Relaxed structures from a DFT study of SiClOCH(CH2N(CH3)2)(CH3) adsorbed on Ni-terminated δ-Ni2Si(100) (axes b < a < c)

They can include metastable forms and reference structures, such as a clean host or a free molecule. Learned potentials proposed many of the starting structures, and made any amorphous part.

A slab (C5ClH12NNi48OSi25), relaxed in rev-vdW-DF2 with the first 32 atoms held:
93
Lattice="10.2355 0 0 -0.551 10.2207 0 0 0 25" pbc="T T F"
Ni 0.311 1.679 6
Ni 7.85 4.234 6
Ni 5.154 6.789 6
Ni 2.457 9.344 6
Ni 4.737 0.949 6.646
Ni 2.041 3.504 6.646
Ni 9.58 6.059 6.646
Ni 6.883 8.614 6.646
Si 9.008 0.055 6.872
Si 6.311 2.61 6.872
Si 3.615 5.165 6.872
Si 0.918 7.72 6.872
Si 2.542 1.332 7.232
Si -0.155 3.887 7.232
Si 7.384 6.443 7.232
Si 4.687 8.998 7.232
Ni 8.507 2.226 7.459
Ni 5.81 4.782 7.459
Ni 3.114 7.337 7.459
Ni 0.417 9.892 7.459
Ni 6.777 0.401 8.104
Ni 4.081 2.956 8.104
Ni 1.384 5.511 8.104
Ni 8.923 8.067 8.104
Ni 0.762 2.154 8.508
Ni 8.3 4.709 8.508
Ni 5.604 7.264 8.508
Ni 2.907 9.819 8.508
Ni 9.268 0.329 9.154
Ni 6.571 2.884 9.154
Ni 3.874 5.439 9.154
Ni 1.178 7.994 9.154
Si 4.992 1.228 9.335
Si 9.844 6.329 9.338
Si 7.138 8.891 9.313
Si 2.301 3.774 9.357
Si 8.761 2.495 9.691
Si 6.049 5.014 9.796
Si 3.355 7.585 9.784
Si 0.637 10.142 9.787
Ni 2.765 1.576 9.943
Ni 7.621 6.69 9.903
Ni 4.941 9.271 9.92
Ni 0.08 4.142 9.953
Ni 4.484 3.403 10.525
Ni 1.816 5.934 10.519
Ni 7.279 0.967 10.632
Ni 9.333 8.488 10.574
Ni 5.203 6.841 11.028
Ni 2.497 9.378 11.043
Ni 0.209 1.712 11.087
Ni 7.885 4.111 11.093
Ni 6.877 8.623 11.544
Ni 4.721 0.924 11.557
Ni 2.015 3.469 11.593
Ni 9.488 6.002 11.581
Si 0.906 7.681 11.997
Si 8.936 0.045 12.11
Si 6.273 2.538 12.194
Si -0.174 3.799 12.243
Ni 5.773 4.755 12.205
Si 7.307 6.467 12.202
Ni 3.109 7.28 12.226
Si 4.665 8.966 12.246
Ni 0.384 9.877 12.211
Si 2.528 1.304 12.272
Si 3.538 5.064 12.322
Ni 8.485 2.22 12.807
Ni 6.703 0.337 12.919
Ni 4.074 2.892 12.891
Ni 1.305 5.509 12.888
Ni 8.893 7.993 12.985
H 7.302 4.603 14.073
Si 9.819 6.124 14.077
H 6.873 0.713 14.912
H 0.213 1.397 14.865
N 8.468 2.143 14.907
H 8.552 0.016 14.975
C 7.684 4.607 15.113
O 9.03 5.092 15.097
H 0.083 3.157 15.181
Cl 9.57 8.062 15.211
C 7.906 0.83 15.32
C 9.878 2.178 15.387
H 6.59 2.855 15.522
C 7.641 3.174 15.616
H 6.804 6.526 15.554
H 5.756 5.143 15.945
C 6.796 5.505 15.961
H 7.822 0.773 16.424
H 9.906 1.985 16.477
H 7.912 3.14 16.691
H 7.152 5.54 17.002

A slab (C5ClH12NNi48OSi25), relaxed in rev-vdW-DF2 with the first 32 atoms held:
93
Lattice="10.2355 0 0 -0.551 10.2207 0 0 0 25" pbc="T T F"
Ni 0.311 1.679 6
Ni 7.85 4.234 6
Ni 5.154 6.789 6
Ni 2.457 9.344 6
Ni 4.737 0.949 6.646
Ni 2.041 3.504 6.646
Ni 9.58 6.059 6.646
Ni 6.883 8.614 6.646
Si 9.008 0.055 6.872
Si 6.311 2.61 6.872
Si 3.615 5.165 6.872
Si 0.918 7.72 6.872
Si 2.542 1.332 7.232
Si -0.155 3.887 7.232
Si 7.384 6.443 7.232
Si 4.687 8.998 7.232
Ni 8.507 2.226 7.459
Ni 5.81 4.782 7.459
Ni 3.114 7.337 7.459
Ni 0.417 9.892 7.459
Ni 6.777 0.401 8.104
Ni 4.081 2.956 8.104
Ni 1.384 5.511 8.104
Ni 8.923 8.067 8.104
Ni 0.762 2.154 8.508
Ni 8.3 4.709 8.508
Ni 5.604 7.264 8.508
Ni 2.907 9.819 8.508
Ni 9.268 0.329 9.154
Ni 6.571 2.884 9.154
Ni 3.874 5.439 9.154
Ni 1.178 7.994 9.154
Si 4.984 1.231 9.344
Si 9.839 6.327 9.344
Si 7.14 8.88 9.323
Si 2.304 3.772 9.363
Si 0.664 10.15 9.742
Si 8.729 2.471 9.786
Si 6.042 5.025 9.788
Si 3.347 7.579 9.791
Ni 0.082 4.132 9.937
Ni 7.628 6.695 9.936
Ni 4.918 9.249 9.915
Ni 2.772 1.582 9.961
Ni 4.499 3.408 10.539
Ni 1.825 5.933 10.531
Ni 9.393 8.544 10.528
Ni 7.144 0.853 10.583
Ni 0.344 1.663 11.043
Ni 7.897 4.296 11.039
Ni 5.207 6.825 11.045
Ni 2.421 9.375 11.07
Ni 4.699 0.905 11.574
Ni 2.002 3.473 11.6
Ni 9.549 6.069 11.58
Ni 6.874 8.579 11.551
Si 8.931 0.006 12.019
Si 0.882 7.667 12.117
Ni 8.479 2.225 12.201
Ni 5.795 4.748 12.23
Ni 3.112 7.3 12.214
Si 4.686 8.983 12.225
Si 2.509 1.303 12.318
Si 6.232 2.517 12.252
Si -0.176 3.893 12.265
Si 3.55 5.084 12.301
Si 7.38 6.444 12.301
Ni 0.371 9.884 12.45
Ni 4.044 2.913 12.889
Ni 1.343 5.503 12.886
Ni 8.928 8.097 12.933
Ni 6.778 0.352 13.001
H 9.063 1.467 14.218
Si -0.24 9.294 14.516
H 4.021 10.168 15.021
N 6.674 0.268 15.056
H 5.063 1.661 15.125
H 5.556 8.451 15.104
H 7.313 8.718 15.177
C 9.055 1.276 15.316
C 5.292 0.642 15.472
C 6.344 9.091 15.522
O 9.763 0.059 15.596
H 7.187 2.221 15.606
H 0.583 2.468 15.643
C 7.6 1.212 15.762
H 9.297 3.383 15.777
Cl 1.112 8.352 15.811
C 9.782 2.422 16.006
H 5.203 0.597 16.573
H 6.302 9.053 16.626
H 7.56 0.988 16.846
H 9.798 2.275 17.096

A slab (C5ClH12NNi48OSi25), relaxed in rev-vdW-DF2 with the first 32 atoms held:
93
Lattice="10.2355 0 0 -0.551 10.2207 0 0 0 25" pbc="T T F"
Ni 0.311 1.679 6
Ni 7.85 4.234 6
Ni 5.154 6.789 6
Ni 2.457 9.344 6
Ni 4.737 0.949 6.646
Ni 2.041 3.504 6.646
Ni 9.58 6.059 6.646
Ni 6.883 8.614 6.646
Si 9.008 0.055 6.872
Si 6.311 2.61 6.872
Si 3.615 5.165 6.872
Si 0.918 7.72 6.872
Si 2.542 1.332 7.232
Si -0.155 3.887 7.232
Si 7.384 6.443 7.232
Si 4.687 8.998 7.232
Ni 8.507 2.226 7.459
Ni 5.81 4.782 7.459
Ni 3.114 7.337 7.459
Ni 0.417 9.892 7.459
Ni 6.777 0.401 8.104
Ni 4.081 2.956 8.104
Ni 1.384 5.511 8.104
Ni 8.923 8.067 8.104
Ni 0.762 2.154 8.508
Ni 8.3 4.709 8.508
Ni 5.604 7.264 8.508
Ni 2.907 9.819 8.508
Ni 9.268 0.329 9.154
Ni 6.571 2.884 9.154
Ni 3.874 5.439 9.154
Ni 1.178 7.994 9.154
Si 4.98 1.239 9.331
Si 7.133 8.866 9.271
Si 2.297 3.784 9.37
Si 9.848 6.319 9.373
Si 8.742 2.489 9.739
Si 6.056 5.009 9.81
Si 3.341 7.581 9.797
Si 0.668 10.143 9.752
Ni 2.773 1.593 9.949
Ni 7.624 6.673 9.934
Ni 4.922 9.265 9.878
Ni 0.077 4.144 9.976
Ni 4.488 3.422 10.535
Ni 1.811 5.95 10.54
Ni 7.139 0.955 10.619
Ni 9.432 8.45 10.555
Ni 0.338 1.749 10.962
Ni 7.905 4.127 11.136
Ni 5.168 6.793 11.06
Ni 2.465 9.396 11.055
Ni 6.808 8.561 11.487
Ni 4.731 0.943 11.562
Ni 2.021 3.488 11.607
Ni 9.523 6.051 11.63
Si 8.368 10.19 11.676
Ni 3.064 7.319 12.236
Si 4.652 8.985 12.167
Si 2.548 1.328 12.295
Si 6.312 2.514 12.315
Si -0.177 3.86 12.322
Ni 5.8 4.741 12.251
Si 3.556 5.106 12.314
Si 7.364 6.445 12.281
Si 0.819 7.675 12.303
Ni 0.37 9.943 12.281
Ni 8.605 2.058 12.516
Ni 4.084 2.925 12.889
Ni 1.343 5.492 12.902
Ni 8.826 8.167 12.95
Ni 6.763 0.296 13.025
Si 9.867 0.656 13.895
O 8.712 9.433 14.64
H 4.356 0.729 14.792
H 4.044 9.182 14.848
H 6.273 8.283 15.011
N 6.373 0.118 15.068
C 4.363 10.14 15.282
H 6.125 2.182 15.416
Cl 0.484 1.642 15.574
H 7.795 1.619 15.621
C 6.5 9.146 15.659
C 6.746 1.358 15.794
H 8.337 7.097 15.816
C 8.006 9.233 15.878
H 4.141 10.137 16.366
C 8.522 7.943 16.497
H 8.253 10.083 16.537
H 9.604 8.019 16.667
H 6.05 8.954 16.654
H 6.564 1.234 16.88
H 8.027 7.739 17.458

A slab (C5ClH12NNi48OSi25), relaxed in rev-vdW-DF2 with the first 32 atoms held:
93
Lattice="10.2355 0 0 -0.551 10.2207 0 0 0 25" pbc="T T F"
Ni 0.311 1.679 6
Ni 7.85 4.234 6
Ni 5.154 6.789 6
Ni 2.457 9.344 6
Ni 4.737 0.949 6.646
Ni 2.041 3.504 6.646
Ni 9.58 6.059 6.646
Ni 6.883 8.614 6.646
Si 9.008 0.055 6.872
Si 6.311 2.61 6.872
Si 3.615 5.165 6.872
Si 0.918 7.72 6.872
Si 2.542 1.332 7.232
Si -0.155 3.887 7.232
Si 7.384 6.443 7.232
Si 4.687 8.998 7.232
Ni 8.507 2.226 7.459
Ni 5.81 4.782 7.459
Ni 3.114 7.337 7.459
Ni 0.417 9.892 7.459
Ni 6.777 0.401 8.104
Ni 4.081 2.956 8.104
Ni 1.384 5.511 8.104
Ni 8.923 8.067 8.104
Ni 0.762 2.154 8.508
Ni 8.3 4.709 8.508
Ni 5.604 7.264 8.508
Ni 2.907 9.819 8.508
Ni 9.268 0.329 9.154
Ni 6.571 2.884 9.154
Ni 3.874 5.439 9.154
Ni 1.178 7.994 9.154
Si 9.839 6.325 9.324
Si 7.129 8.896 9.338
Si 4.999 1.22 9.359
Si 2.301 3.771 9.356
Si 8.739 2.47 9.788
Si 6.045 5.021 9.79
Si 3.358 7.593 9.751
Si 0.635 10.139 9.786
Ni 2.777 1.577 9.944
Ni 0.088 4.14 9.939
Ni 7.619 6.694 9.909
Ni 4.916 9.25 9.95
Ni 7.197 0.853 10.539
Ni 4.516 3.384 10.531
Ni 1.852 5.977 10.523
Ni 9.281 8.524 10.592
Ni 0.36 1.748 11.037
Ni 7.904 4.268 11.048
Ni 2.483 9.345 11.038
Ni 5.137 6.816 11.056
Ni 4.702 0.924 11.593
Ni 2.01 3.512 11.595
Ni 9.572 6.032 11.555
Ni 6.838 8.571 11.566
Si 0.841 7.69 11.998
Ni 8.498 2.191 12.232
Ni 5.807 4.746 12.22
Si 3.577 5.094 12.162
Si 7.382 6.423 12.21
Ni 0.378 9.9 12.204
Si 2.525 1.33 12.279
Si 6.254 2.534 12.302
Si -0.161 3.898 12.306
Si 4.648 8.977 12.301
Si 8.369 10.177 12.252
Ni 3.084 7.319 12.383
Ni 6.736 0.361 12.887
Ni 4.048 2.935 12.893
Ni 1.38 5.562 12.934
Ni 8.91 8.012 13.017
Si 2.263 7.013 14.416
H 6.535 7.616 14.782
O 1.351 8.279 14.957
H 7.01 9.32 15.02
H 8.093 5.885 15.108
N 8.619 7.929 15.087
H 9.828 6.187 15.322
C 7.198 8.285 15.346
H 9.42 9.865 15.319
C 8.826 6.548 15.588
C 9.444 8.91 15.868
Cl 3.35 6.366 16.105
C 0.657 8.533 16.175
H 1.918 0.354 16.267
H 6.976 8.196 16.427
H 8.685 6.507 16.685
H 0.687 7.628 16.809
H 8.951 9.063 16.848
C 1.346 9.679 16.906
H 2.38 9.396 17.145
H 0.824 9.922 17.843

A slab (C5ClH12NNi48OSi25), relaxed in rev-vdW-DF2 with the first 32 atoms held:
93
Lattice="10.2355 0 0 -0.551 10.2207 0 0 0 25" pbc="T T F"
Ni 0.311 1.679 6
Ni 7.85 4.234 6
Ni 5.154 6.789 6
Ni 2.457 9.344 6
Ni 4.737 0.949 6.646
Ni 2.041 3.504 6.646
Ni 9.58 6.059 6.646
Ni 6.883 8.614 6.646
Si 9.008 0.055 6.872
Si 6.311 2.61 6.872
Si 3.615 5.165 6.872
Si 0.918 7.72 6.872
Si 2.542 1.332 7.232
Si -0.155 3.887 7.232
Si 7.384 6.443 7.232
Si 4.687 8.998 7.232
Ni 8.507 2.226 7.459
Ni 5.81 4.782 7.459
Ni 3.114 7.337 7.459
Ni 0.417 9.892 7.459
Ni 6.777 0.401 8.104
Ni 4.081 2.956 8.104
Ni 1.384 5.511 8.104
Ni 8.923 8.067 8.104
Ni 0.762 2.154 8.508
Ni 8.3 4.709 8.508
Ni 5.604 7.264 8.508
Ni 2.907 9.819 8.508
Ni 9.268 0.329 9.154
Ni 6.571 2.884 9.154
Ni 3.874 5.439 9.154
Ni 1.178 7.994 9.154
Si 4.996 1.226 9.336
Si 9.845 6.326 9.35
Si 7.135 8.884 9.305
Si 2.303 3.78 9.365
Si 8.762 2.496 9.691
Si 6.054 5.01 9.798
Si 3.347 7.581 9.777
Si 0.647 10.152 9.785
Ni 2.776 1.584 9.937
Ni 7.626 6.678 9.929
Ni 4.939 9.266 9.922
Ni 0.082 4.136 9.95
Ni 4.492 3.407 10.531
Ni 9.333 8.505 10.502
Ni 7.281 0.968 10.624
Ni 1.803 5.927 10.582
Ni 5.185 6.825 11.032
Ni 2.507 9.395 11.037
Ni 0.223 1.725 11.071
Ni 7.889 4.087 11.116
Ni 6.875 8.614 11.532
Ni 4.743 0.931 11.563
Ni 2.004 3.459 11.606
Ni 9.499 5.984 11.599
Si 0.872 7.705 11.979
Si 8.938 0.034 12.111
Si 6.304 2.533 12.227
Ni 5.781 4.748 12.222
Si 3.541 5.066 12.237
Si 7.288 6.461 12.225
Ni 3.093 7.3 12.207
Si 4.67 8.969 12.245
Ni 0.386 9.889 12.196
Si 2.543 1.305 12.27
Si -0.172 3.821 12.265
Ni 8.543 2.192 12.826
Ni 6.732 0.322 12.914
Ni 4.08 2.896 12.887
Ni 8.906 8.042 12.868
Ni 1.283 5.509 12.992
Si 9.639 6.41 14.114
H 7.548 4.207 14.289
H 9.812 0.146 14.821
H 0.616 1.597 14.778
N 8.773 2 14.916
H 7.474 0.326 15.01
C 9.953 1.155 15.23
O 8.691 5.659 15.234
Cl 1.366 6.242 15.196
H 6.671 1.916 15.261
H 9.996 3.65 15.279
C 7.988 4.41 15.285
C 7.572 1.33 15.473
C 9.004 3.306 15.602
H 6.205 5.395 15.987
H 10.085 1.089 16.327
C 6.876 4.585 16.306
H 6.277 3.669 16.412
H 7.675 1.19 16.567
H 9.052 3.127 16.696
H 7.301 4.843 17.288
